Relaxed surfaces of La2BrNO (I-4m2)

Miller indices refer to the conventional cell with roughly a = 4.1 Å, c = 12.2 Å. A slab's termination, or an adsorbate's site, needn't be the most stable one. Unless it was free, the lattice is the bulk crystal's, which may come from another functional.

A (001) slab (4 Br, 8 La, 4 N and 4 O atoms), relaxed in r2SCAN:
20
Lattice="5.8735 0 0 0 5.8735 0 0 0 29.1686" pbc="T T F"
Br 0 0 8.239
La 2.937 0 10.108
La 0 2.937 10.108
N 1.489 1.489 11.223
O 4.406 1.468 11.23
O 1.468 4.406 11.23
N 4.384 4.384 11.223
La 0 0 12.316
La 2.937 2.937 12.364
Br 2.937 0 14.584
Br 0 2.937 14.584
La 0 0 16.804
La 2.937 2.937 16.852
N 4.426 1.448 17.945
O 1.469 1.469 17.939
N 1.448 4.426 17.945
O 4.404 4.404 17.939
La 2.937 0 19.06
La 0 2.937 19.06
Br 2.937 2.937 20.93

A (001) slab (6 Br, 12 La, 6 N and 6 O atoms), relaxed in r2SCAN with the first 12 atoms held:
30
Lattice="5.8735 0 0 0 5.8735 0 0 0 35.9329" pbc="T T F"
Br 2.937 0 14.584
Br 0 2.937 14.584
La 0 0 16.867
La 2.937 2.937 16.867
O 1.468 1.468 17.966
N 4.405 1.468 17.966
N 1.468 4.405 17.966
O 4.405 4.405 17.966
La 2.937 0 19.066
La 0 2.937 19.066
Br 0 0 21.349
Br 2.937 2.937 21.349
Br 0 0 8.262
La 2.937 0 10.13
La 0 2.937 10.13
N 1.491 1.491 11.245
N 4.382 4.382 11.245
O 4.408 1.466 11.252
O 1.466 4.408 11.252
La 0 0 12.336
La 2.937 2.937 12.386
La 2.937 0 23.547
La 0 2.937 23.597
N 1.491 1.446 24.687
O 4.408 1.471 24.681
O 1.466 4.403 24.681
N 4.382 4.428 24.687
La 0 0 25.803
La 2.937 2.937 25.803
Br 0 2.937 27.671
